Relaxed structures from a DFT study of the aqueous cleavage of the Ga-As bond of GaCl2(H2O)-AsH2 (a cluster model of GaAs) by acid hydrolysis with H3O⁺; 3 further explicit waters, hydrolysis

They can include metastable forms and fragments. Learned potentials proposed many of the starting structures.

The reactants' complex (1 As, 2 Cl, 1 Ga, 13 H and 5 O atoms, charge +1, singlet), relaxed in B3LYP-D4 in a continuum of water:
22
pbc="F F F"
O 0.459 0.243 -1.581
Ga 0.543 1.947 -0.541
Cl 1.094 3.39 -2.161
Cl -1.657 2.312 -0.13
As 1.928 1.581 1.416
O -0.997 -1.845 0.651
O -1.968 -0.944 -1.628
O -1.304 0.092 2.267
O 1.534 -1.699 -0.032
H -0.456 -0.122 -1.719
H 0.955 -0.479 -1.109
H 3.206 1.568 0.582
H 2.035 3.076 1.702
H -1.449 -1.559 -0.205
H -0.008 -1.877 0.442
H -1.129 -1.07 1.333
H -2.751 -0.373 -1.558
H -2.174 -1.593 -2.321
H -1.534 0.845 1.685
H -0.425 0.323 2.617
H 2.107 -1.331 0.662
H 1.992 -2.486 -0.37

The products' complex (1 As, 2 Cl, 1 Ga, 13 H and 5 O atoms, charge +1, singlet), relaxed in B3LYP-D4 in a continuum of water:
22
pbc="F F F"
O 1.304 0.496 -0.983
Ga 0.741 1.862 0.238
Cl -0.452 3.343 -0.818
Cl 2.52 2.579 1.272
As -1.161 -0.234 -3.093
O -2.604 0.172 0.51
O 2.061 -1.594 0.234
O 0.917 -1.009 2.681
O -0.367 0.968 1.509
H 1.642 -0.37 -0.515
H 0.607 0.23 -1.639
H -1.474 -1.624 -3.621
H -2.605 0.095 -2.746
H -2.503 0.076 -0.452
H 0.086 0.209 1.994
H -2.877 -0.707 0.821
H 3.026 -1.672 0.3
H 1.738 -1.468 1.158
H 0.36 -1.698 3.08
H 1.506 -0.709 3.393
H -1.252 0.62 1.133
H -1.213 0.436 -4.457

An intermediate (1 As, 2 Cl, 1 Ga, 13 H and 5 O atoms, charge +1, singlet), relaxed in B3LYP-D4 in a continuum of water:
22
pbc="F F F"
O -0.143 2.153 -1.238
Ga 2.292 -0.65 -0.663
Cl 3.908 0.774 -1.123
Cl 2.813 -2.721 -1.2
As 1.52 -0.456 1.662
O -2.367 -0.975 0.641
O 0.833 -0.163 -1.808
O -1.41 1.598 1.132
O -1.159 -1.77 -1.637
H -0.581 2.033 -0.36
H 0.552 2.815 -1.094
H 2.411 -1.144 2.646
H 1.439 0.957 2.14
H -2.078 -0.053 0.834
H 0.162 -1.031 1.894
H -3.332 -0.928 0.569
H 0.462 0.77 -1.609
H 0.04 -0.814 -1.76
H -2.087 2.242 1.394
H -0.791 1.565 1.88
H -0.852 -2.681 -1.504
H -1.63 -1.522 -0.796
